Relaxed surfaces of EuNa7SiAs7Be8O32 (P1)

Miller indices refer to the conventional cell with roughly a = 9.8 Å, b = 9.8 Å, c = 9.9 Å, alpha = 60.2°, beta = 60.2°, gamma = 90.0°. A slab's termination, or an adsorbate's site, needn't be the most stable one. Unless it was free, the lattice is the bulk crystal's, which may come from another functional.

A (100) slab (14 As, 16 Be, 2 Eu, 14 Na, 64 O and 2 Si atoms, net moment 13.8 μB), relaxed in r2SCAN with the first 47 atoms held:
112
Lattice="9.8017 0 0 4.903 8.6137 0 0 0 30.8684" pbc="T T F"
Na 4.803 5.482 12.099
Eu 9.878 5.63 12.05
Na 7.313 0.945 12.17
O 5.616 2.61 12.403
O 10.459 2.913 12.419
O 12.8 6.906 12.435
O 7.976 7.141 12.434
O 3.694 1.486 13.973
O 8.636 1.587 13.974
As 4.946 2.622 13.954
As 9.818 2.77 13.99
O 6.171 5.855 13.984
Si 12.303 6.962 13.988
As 7.326 7.071 14.006
O 11.066 5.892 14.117
O 4.297 4.12 14.355
O 9.109 4.245 14.441
O 11.731 8.43 14.374
O 6.617 8.527 14.471
Be 7.394 1.149 14.96
Be 2.438 1.288 15.002
O 11.103 2.453 15.028
Be 4.901 5.528 14.965
O 13.506 6.534 14.984
O 8.611 6.738 15.043
O 6.16 2.244 15.065
Be 9.819 5.625 15.056
Na 12.266 4.376 15.803
Na 9.881 8.528 15.832
Na 7.34 4.022 15.987
Na 4.848 8.247 15.967
O 8.058 1.107 16.463
O 3.081 1.253 16.484
O 5.562 5.424 16.472
O 10.417 5.599 16.546
O 1.149 0.001 17.938
As 7.352 1.036 17.981
As 2.364 1.163 18.002
O 3.578 4.248 17.967
O 8.507 4.332 17.971
As 4.841 5.38 17.988
O 10.958 8.564 17.96
As 9.729 5.484 18.07
O 6.708 2.543 18.405
O 4.203 6.858 18.475
O 1.679 2.588 18.598
O 9.029 6.904 18.65
Na 4.738 2.362 8.163
Na 9.526 2.491 8.196
Na 7.072 6.795 8.198
Na 12.067 6.751 8.199
O 0.533 0.091 8.326
O 3.119 4.126 8.307
O 7.855 4.394 8.317
O 10.393 8.518 8.314
As 2.498 4.066 9.848
O 6.079 3.039 9.884
O 10.983 2.987 9.904
As 7.281 4.228 9.873
O 8.539 7.257 9.932
O 13.465 7.365 9.899
As 9.79 8.417 9.865
As 4.877 8.549 9.89
O 11.636 5.587 10.286
O 4.224 1.288 10.361
O 9.039 1.364 10.468
O 6.579 5.671 10.465
Be 4.918 2.664 10.951
Be 9.747 2.731 10.954
O 3.642 3.687 11.047
O 8.554 3.86 10.954
Be 12.32 6.98 10.962
Be 7.267 7.077 10.961
O 10.948 7.938 11.017
O 6.123 8.197 10.985
Na 2.451 1.363 11.942
Be 7.365 3.93 19.045
Be 2.352 3.996 19.045
Be 4.899 8.238 19.029
Be 9.723 8.309 19.036
O 8.524 0.649 19.123
O 3.644 0.819 19.062
O 6.009 4.902 19.108
O 10.974 5.094 19.137
Na 12.219 6.927 19.976
Na 9.669 2.474 20.087
Eu 5.053 2.611 20.177
Na 7.282 6.592 20.159
O 7.756 3.763 20.536
O 3.066 4.021 20.537
O 5.574 8.211 20.484
O 10.431 8.518 20.511
As 4.901 8.322 22.046
O 10.954 2.919 22.08
Si 7.322 4.048 22.11
As 2.349 4.089 22.1
O 13.44 7.195 22.078
O 8.57 7.313 22.111
As 9.783 8.452 22.102
O 9.105 1.204 22.32
O 6.017 3.082 22.349
O 6.8 5.562 22.264
O 4.191 1.342 22.431
O 11.472 5.596 22.376
Be 9.559 2.638 22.727
Be 7.186 6.922 22.726
Be 12.064 6.975 22.717
Be 4.686 2.739 22.95
O 8.543 3.664 23.066
O 6.124 7.981 23.133
O 11.061 8.081 23.115
O 3.546 3.751 23.22

A (100) slab (14 As, 16 Be, 2 Eu, 14 Na, 64 O and 2 Si atoms, net moment 14 μB), relaxed in r2SCAN with the first 44 atoms held:
112
Lattice="9.8017 0 0 4.903 8.6137 0 0 0 30.7062" pbc="T T F"
O 3.169 4.142 12.224
O 7.994 4.288 12.245
O 10.475 8.459 12.233
O 0.625 0.02 12.308
O 6.062 3.036 13.699
O 10.968 2.985 13.722
As 2.464 4.072 13.743
O 8.492 7.283 13.729
O 13.42 7.368 13.732
As 9.755 8.415 13.75
As 7.277 4.198 13.764
As 14.642 8.519 13.831
O 4.213 1.279 14.237
O 11.622 5.579 14.166
O 9.039 1.325 14.411
O 6.593 5.623 14.36
Be 4.91 2.655 14.773
Be 9.736 2.717 14.779
O 8.541 3.826 14.832
Be 7.251 7.047 14.777
Be 12.29 6.969 14.795
O 3.638 3.685 14.892
O 10.916 7.929 14.882
O 6.082 8.135 14.903
Na 2.433 1.317 15.803
Na 4.803 5.482 15.933
Eu 9.878 5.63 15.885
Na 7.313 0.945 16.004
O 5.616 2.61 16.237
O 10.459 2.913 16.254
O 12.8 6.906 16.27
O 7.976 7.141 16.268
O 3.694 1.486 17.808
O 8.636 1.587 17.808
As 4.946 2.622 17.789
As 9.818 2.77 17.825
O 6.171 5.855 17.819
Si 12.303 6.962 17.823
As 7.326 7.071 17.84
O 11.066 5.892 17.952
O 4.297 4.12 18.189
O 11.731 8.43 18.209
O 9.109 4.245 18.275
O 6.617 8.527 18.305
Eu 0.432 0.022 7.851
Na 2.235 3.889 8.026
Na 7.279 4.216 8.047
O 2.593 1.324 8.055
O 10.479 5.69 8.093
O 5.593 6.105 8.135
Na 9.446 8.546 8.133
O 8.225 1.5 8.189
O 6.257 0.285 9.697
Si 2.469 1.435 9.69
As 7.472 1.462 9.696
O 3.777 4.642 9.67
As 9.933 5.706 9.664
As 4.959 5.848 9.683
O 8.68 4.559 9.783
O 1.279 0.332 9.968
O 1.935 2.902 10.129
O 6.725 2.956 10.07
O 9.234 7.198 10.095
O 4.23 7.301 10.194
O 3.815 1.045 10.505
Be 2.532 4.24 10.72
O 6.217 5.455 10.748
Be 9.876 8.597 10.698
Be 7.398 4.327 10.754
O 11.133 5.351 10.812
Be 9.802 0.054 10.861
O 8.608 1.151 10.908
Na 4.926 2.757 11.629
Na 9.893 2.984 11.604
Na 7.378 7.354 11.58
Na 12.282 7.116 11.742
Be 7.388 1.157 18.819
O 11.111 2.455 18.848
Be 4.909 5.527 18.826
O 13.512 6.537 18.804
Be 2.446 1.281 18.858
O 6.163 2.253 18.887
Be 9.819 5.614 18.921
O 8.629 6.744 18.852
Na 12.276 4.388 19.625
Na 9.894 8.548 19.65
Na 7.364 4.013 19.829
Na 4.826 8.289 19.777
O 3.082 1.19 20.317
O 8.012 1.17 20.317
O 5.565 5.414 20.307
O 10.367 5.5 20.404
O 6.04 0.059 21.828
O 3.556 4.389 21.799
As 4.835 5.489 21.836
O 1.163 0.067 21.866
As 2.399 1.22 21.869
As 7.302 1.184 21.858
O 8.48 4.379 21.966
As 9.725 5.519 21.969
O 6.601 2.66 22.224
O 4.167 6.99 22.155
O 1.681 2.672 22.274
O 9.045 6.985 22.391
Be 12.018 4.083 22.5
Be 9.588 8.407 22.524
Be 14.499 8.388 22.507
Be 7.1 4.069 22.568
O 8.521 0.794 22.938
O 3.647 0.857 22.923
O 6.016 5.095 22.955
O 10.988 5.119 22.99

A (010) slab (14 As, 16 Be, 2 Eu, 14 Na, 64 O and 2 Si atoms, net moment 14 μB), relaxed in r2SCAN with the first 53 atoms held:
112
Lattice="9.813 0 0 -4.8917 8.6201 0 0 0 31.4525" pbc="T T F"
O -1.158 4.023 12.414
Be 0.06 2.929 12.538
Be 4.91 3.016 12.483
O 3.758 4.16 12.473
O -3.756 8.272 12.531
O 1.19 8.397 12.509
Be -2.454 7.261 12.567
Be 2.413 7.319 12.613
O 1.745 5.904 13.033
O -0.675 1.6 13.144
O 4.181 1.661 13.052
O -3.077 5.858 13.14
O 6.19 3.236 13.519
As -2.369 4.387 13.527
As 2.457 4.457 13.509
As -0.046 0.109 13.636
As 4.84 0.186 13.568
O 1.258 3.278 13.563
O -1.275 7.658 13.647
O 3.591 7.631 13.689
O 5.494 0.382 15.117
O -1.707 4.366 15.075
O 3.123 4.487 15.068
O 0.652 0.193 15.171
Na -0.041 2.8 15.539
Na -2.473 7.367 15.608
Eu 5.013 2.997 15.665
Na 2.451 7.683 15.788
O 6.194 5.488 16.456
O 1.355 5.699 16.512
O 8.515 1.132 16.632
O 3.568 1.236 16.565
Be -2.33 4.437 16.594
Be 2.447 4.532 16.553
Be -0.059 0.182 16.663
Be 4.875 0.209 16.668
O 1.729 3.156 17.097
O -0.665 7.419 17.065
O 6.862 3.108 17.19
O 4.299 7.337 17.16
O 3.772 4.676 17.533
O 6.053 0.649 17.595
O -1.119 4.81 17.581
As 4.984 5.871 17.583
As 0.07 5.99 17.563
O 1.153 0.534 17.716
Si 7.362 1.619 17.663
As 2.363 1.692 17.662
O 5.656 5.839 19.125
O 0.732 6.044 19.111
O 7.937 1.689 19.176
O 3.087 1.821 19.181
Na 7.385 4.238 19.432
Na -2.592 4.748 8.055
O 1.303 2.535 8.395
O 6.254 2.691 8.442
O 3.53 6.896 8.525
O -1.395 6.696 8.564
Be 2.331 1.446 8.799
Be 7.214 1.547 8.887
O 4.219 4.423 8.948
Be 4.643 5.912 8.95
O -0.6 4.347 9.049
Be -0.219 5.861 8.988
O 1.845 0.112 9.228
O 6.575 0.204 9.207
O 3.75 1.777 9.349
As 4.9 2.981 9.446
O 8.611 1.775 9.458
As 0.087 2.871 9.49
O 6.021 6.208 9.483
Si -2.527 7.261 9.594
As 2.354 7.342 9.626
O 1.091 6.228 9.705
O 0.729 2.818 11.048
O 5.562 2.96 11.003
O -1.91 7.227 11.102
O 3.101 7.37 11.142
Na 2.468 1.219 11.445
Na 7.372 1.555 11.672
Na 4.963 6.087 11.726
Na -0.091 6.027 11.763
Na 2.493 4.505 19.638
Na 4.974 0.516 19.749
Na -0.007 0.435 19.788
O -1.161 7.202 20.436
Be -0.042 6.06 20.487
Be 5.014 5.992 20.619
O 3.807 7.131 20.62
Be 7.434 1.724 20.653
O 6.199 2.777 20.692
Be 2.487 1.734 20.814
O 1.33 2.883 20.82
O -0.726 4.673 20.968
O 1.83 0.32 21.231
O 4.256 4.655 21.196
O 6.79 0.338 21.354
O 1.242 6.307 21.505
O 6.216 6.335 21.636
As -2.331 7.469 21.638
O 3.809 1.958 21.67
O -1.146 2.058 21.708
As -0.023 3.327 21.731
As 2.532 7.425 21.684
As 4.943 3.192 21.752
O -1.579 7.321 23.134
O 5.516 3.411 23.307
O 0.287 3.775 23.318
O 2.851 7.216 23.329
Na 7.146 1.775 23.357
Na 4.852 5.713 23.368
Eu 0.351 6.092 23.668

A (101) slab (14 As, 16 Be, 2 Eu, 14 Na, 64 O and 2 Si atoms, net moment 14 μB), relaxed in r2SCAN with the first 54 atoms held:
112
Lattice="9.8017 0 0 -4.8884 8.6247 0 0 0 31.4385" pbc="T T F"
O 3.709 2.738 12.443
O -3.725 7.13 12.449
O 1.181 7.091 12.408
Be 7.408 1.697 12.475
O -1.151 2.774 12.538
Be -0.051 6.007 12.53
Be 4.925 5.991 12.47
Be 2.452 1.707 12.62
O 5.631 4.605 12.943
O 8.072 0.275 12.965
O 3.095 0.307 13.109
O 0.672 4.696 13.232
As 2.478 7.453 13.433
O 6.174 1.983 13.537
As 4.961 3.157 13.5
O 3.653 6.242 13.476
O -1.246 6.348 13.587
As -2.51 7.478 13.559
O 1.316 2.091 13.72
As 0.031 3.175 13.652
O 4.312 3.309 15.043
O 1.835 7.588 14.993
O -3.195 7.422 15.102
O -0.678 3.272 15.191
Na 7.354 1.747 15.526
Na 4.818 5.899 15.524
Eu 0.091 5.997 15.646
Na 2.478 2.043 15.793
O -1.295 8.597 16.435
O 6.186 4.266 16.537
Be 2.503 7.488 16.515
O 3.633 8.624 16.515
Be 4.915 3.233 16.576
O 1.279 4.154 16.618
Be -2.536 7.533 16.582
Be 0.032 3.182 16.698
O 5.576 1.786 17.009
O 3.013 6.086 16.976
O 0.63 1.778 17.199
O -1.811 6.17 17.195
O 1.129 7.745 17.445
As 4.856 0.351 17.501
O 3.719 3.569 17.524
As -0.058 0.311 17.627
Si 2.516 4.652 17.575
O -3.705 7.798 17.645
O -1.176 3.586 17.736
As -2.461 4.674 17.683
O 4.218 0.415 19.056
O 1.944 4.807 19.084
O 9.043 0.268 19.16
O 6.632 4.751 19.21
Na 2.429 7.268 19.365
Na 4.863 3.252 19.474
Na 2.579 7.771 8
O -1.287 5.618 8.404
O 3.548 5.71 8.416
O 6.279 1.113 8.504
O 1.419 1.301 8.501
Be -2.313 4.502 8.731
Be 0.279 0.321 8.857
Be 2.594 4.577 8.907
O -4.202 7.451 8.903
Be 5.128 0.282 9.001
O 7.972 3.148 9.086
O 0.633 7.396 9.084
O 3.222 3.237 9.263
O 6.064 4.808 9.285
O 8.694 0.623 9.36
As 4.914 6.009 9.404
Si 7.442 1.69 9.49
O 1.2 4.813 9.481
As -0.073 5.926 9.508
As 2.555 1.743 9.647
O 3.828 0.642 9.741
O 6.864 1.692 11.012
O 4.269 6.005 10.966
O 1.766 1.725 11.144
O -0.721 5.854 11.065
Na 7.318 4.247 11.362
Na -0.022 0.342 11.551
Na 2.462 4.601 11.713
Na 4.99 0.503 11.811
Na -2.486 7.682 19.735
Na 0.051 3.448 19.777
O 1.228 1.432 20.379
Be -0.016 0.414 20.547
Be 4.885 0.41 20.547
O 6.001 1.589 20.649
Be 2.382 4.704 20.595
Be -2.573 4.795 20.844
O 3.475 5.901 20.858
O -1.46 5.974 20.895
O 0.692 7.625 20.89
O 3.048 3.301 21.172
O -1.869 3.402 21.242
O -4.274 7.711 21.29
O 8.588 0.835 21.511
O 1.02 4.919 21.489
O 3.626 0.655 21.573
As 2.371 1.807 21.589
As 7.282 1.922 21.697
As 0.009 6.275 21.681
O 5.923 5.01 21.757
As 4.809 6.252 21.82
O 1.631 1.729 23.096
Na 5.054 0.269 23.345
O 6.969 1.607 23.319
O 0.053 6.611 23.318
Na 2.199 5.399 23.408
O 4.239 6.601 23.381
Eu 9.479 0.401 23.592

A (011) slab (14 As, 16 Be, 2 Eu, 14 Na, 64 O and 2 Si atoms, net moment 13.8 μB), relaxed in r2SCAN with the first 48 atoms held:
112
Lattice="9.813 0 0 4.911 8.6118 0 0 0 30.8988" pbc="T T F"
Na 2.472 1.233 12.018
Eu 9.905 5.626 12.071
Na 7.366 0.976 12.24
Na 4.851 5.438 12.211
O 9.073 2.71 12.399
O 6.62 7.022 12.428
O 4.217 2.774 12.489
O 11.753 7.092 12.505
O 1.161 1.537 13.971
As 9.732 2.672 13.961
O 8.46 5.847 14.036
As 7.255 7.034 13.997
O 6.027 1.513 14.095
As 4.845 2.708 14.057
Si 12.254 7.01 14.066
O 3.594 5.873 14.157
O 10.386 4.191 14.325
O 7.979 8.501 14.412
O 5.543 4.174 14.521
O 12.829 8.449 14.534
O 10.944 6.603 14.949
Be 2.383 1.253 15.015
Be 9.767 5.58 15.034
Be 7.329 1.19 15.054
O 8.509 2.341 15.064
O 3.561 2.37 15.103
Be 4.833 5.566 15.058
O 6.044 6.676 15.1
Na 12.234 4.352 15.795
Na 9.856 8.435 15.876
Na 7.311 4.073 16.027
Na 4.797 8.401 15.96
O 1.715 1.147 16.488
O 9.118 5.455 16.493
O 6.707 1.231 16.568
O 4.269 5.514 16.603
O 3.729 0.007 17.922
O 11.138 4.33 17.907
As 2.428 1.081 18.01
As 9.853 5.417 18.006
O 13.537 8.516 18.029
As 7.415 1.074 18.081
O 6.164 4.203 18.085
As 4.954 5.393 18.124
O 3.094 2.551 18.532
O 10.516 6.884 18.502
O 8.077 2.515 18.648
O 5.627 6.824 18.698
Na 10.064 2.454 8.193
Na 7.6 6.731 8.207
Na 5.123 2.384 8.257
Na 12.508 6.732 8.289
O 14.155 8.6 8.29
O 6.71 4.261 8.36
O 11.734 4.269 8.382
O 9.25 8.578 8.439
As 4.929 8.486 9.846
O 8.633 3.056 9.879
As 2.508 4.124 9.935
As 7.324 4.138 9.903
O 6.205 7.368 9.87
O 3.724 2.945 9.977
O 11.036 7.222 10.032
As 9.837 8.44 9.992
O 10.523 1.342 10.376
O 8.018 5.628 10.414
O 5.632 1.276 10.542
O 12.994 5.589 10.493
Be 9.794 2.668 10.943
Be 4.943 2.688 11.045
O 11.069 3.734 11.044
Be 7.316 7.023 10.97
Be 12.355 7.02 11.046
O 13.536 8.1 10.962
O 6.149 3.77 11.065
O 8.641 7.995 11.135
Be 2.413 3.952 19.034
Be 9.789 8.231 19.017
O 1.228 0.72 19.124
O 6.149 0.68 19.146
Be 7.451 3.956 19.139
O 8.662 5.014 19.11
Be 4.942 8.249 19.124
O 3.741 4.922 19.217
Na 12.293 6.832 20.023
Eu 4.961 2.607 20.124
Na 9.748 2.415 20.222
Na 7.347 6.563 20.26
O 11.576 3.911 20.523
O 9.082 8.319 20.483
O 6.815 4.017 20.576
O 14.045 8.347 20.572
As 2.376 4.073 22.107
O 10.99 7.24 22.085
As 9.728 8.35 22.065
O 3.641 2.948 22.221
O 8.569 2.993 22.226
Si 7.369 4.069 22.15
O 6.074 7.242 22.23
As 4.864 8.394 22.159
O 5.483 1.266 22.324
O 12.883 5.582 22.34
O 7.932 5.551 22.432
O 10.459 1.267 22.508
Be 12.361 6.975 22.734
Be 9.887 2.678 22.829
Be 7.469 6.908 22.828
Be 5.046 2.671 22.898
O 6.106 3.676 23.074
O 10.98 3.737 23.197
O 8.51 8.031 23.155
O 13.384 8.031 23.168
